Relaxed structures: P-3m1 ZrTe2(0001) on Pmc21 AlInN2(110) [wurtzite (10-10)]

8 cells of ZrTe2(0001) on 3 of AlInN2(110), with [1-100] along [1-10]; the film is strained by +0.9% and −4.0% in the plane and +1.4% along its normal. The learned potential PET-MAD placed the film on the substrate, for up to three pairs of terminations. DFT then relaxed up to 6 Å on each side of the interface, with the rest of the substrate held and the rest of the film rigid, and the same atoms of each slab alone.

The strained slab of P-3m1 ZrTe2(0001) alone (32 Te and 16 Zr atoms), relaxed in r2SCAN+rVV10:
48
Lattice="0 6.6342 0 -16.1045 0 0 0 0 24" pbc="T T F"
Te -15.788 2.407 6.779
Te -11.763 2.407 6.78
Te -7.736 2.408 6.78
Te -3.711 2.408 6.78
Te -13.776 5.725 6.779
Te -9.749 5.725 6.78
Te -5.724 5.725 6.78
Te -1.698 5.724 6.779
Zr -15.79 0.158 8.578
Zr -11.763 0.16 8.579
Zr -7.737 0.161 8.58
Zr -3.711 0.159 8.578
Zr -13.775 3.476 8.578
Zr -9.748 3.478 8.579
Zr -5.723 3.477 8.579
Zr -1.696 3.475 8.578
Te -13.774 1.242 10.373
Te -9.747 1.242 10.374
Te -5.72 1.242 10.374
Te -1.694 1.241 10.373
Te -15.786 4.56 10.373
Te -11.76 4.559 10.373
Te -7.734 4.56 10.374
Te -3.707 4.56 10.373
Te -15.778 2.303 13.631
Te -11.752 2.303 13.631
Te -7.725 2.303 13.631
Te -3.699 2.303 13.631
Te -13.765 5.62 13.631
Te -9.739 5.62 13.631
Te -5.712 5.62 13.631
Te -1.686 5.62 13.631
Zr -15.779 0.052 15.422
Zr -11.753 0.052 15.422
Zr -7.727 0.052 15.422
Zr -3.701 0.052 15.422
Zr -13.766 3.369 15.422
Zr -9.74 3.369 15.422
Zr -5.714 3.369 15.422
Zr -1.688 3.369 15.422
Te -13.761 1.135 17.221
Te -9.735 1.135 17.221
Te -5.708 1.135 17.221
Te -1.682 1.135 17.221
Te -15.774 4.453 17.221
Te -11.748 4.453 17.221
Te -7.721 4.453 17.221
Te -3.695 4.453 17.221
